Relaxed crystal structures

Rb2NaRhF6 (Fm-3m), relaxed in PBE:
{"group": "Fm-3m", "cell": {"a": 8.652}, "sites": [["Rb", "8c", 0.25, 0.25, 0.25], ["Na", "4a", 0, 0, 0], ["Rh", "4b", 0.5, 0.5, 0.5], ["F", "24e", 0.2677, 0, 0]]}

NaYIn2F6 (Fm-3m), relaxed in PBE:
{"group": "Fm-3m", "cell": {"a": 8.971}, "sites": [["In", "8c", 0.25, 0.25, 0.25], ["Na", "4a", 0, 0, 0], ["Y", "4b", 0.5, 0.5, 0.5], ["F", "24e", 0.2571, 0, 0]]}

NaIn2AlF6 (Fm-3m), relaxed in PBE:
{"group": "Fm-3m", "cell": {"a": 8.461}, "sites": [["In", "8c", 0.25, 0.25, 0.25], ["Na", "4a", 0, 0, 0], ["Al", "4b", 0.5, 0.5, 0.5], ["F", "24e", 0.2814, 0, 0]]}

NaIn2GaF6 (Fm-3m), relaxed in PBE:
{"group": "Fm-3m", "cell": {"a": 8.572}, "sites": [["In", "8c", 0.25, 0.25, 0.25], ["Na", "4a", 0, 0, 0], ["Ga", "4b", 0.5, 0.5, 0.5], ["F", "24e", 0.2741, 0, 0]]}

NaScIn2F6 (Fm-3m), relaxed in PBE:
{"group": "Fm-3m", "cell": {"a": 8.734}, "sites": [["In", "8c", 0.25, 0.25, 0.25], ["Na", "4a", 0, 0, 0], ["Sc", "4b", 0.5, 0.5, 0.5], ["F", "24e", 0.2667, 0, 0]]}

NaIn2CrF6 (Fm-3m), relaxed in PBE:
{"group": "Fm-3m", "cell": {"a": 8.569}, "sites": [["In", "8c", 0.25, 0.25, 0.25], ["Na", "4a", 0, 0, 0], ["Cr", "4b", 0.5, 0.5, 0.5], ["F", "24e", 0.2737, 0, 0]]}
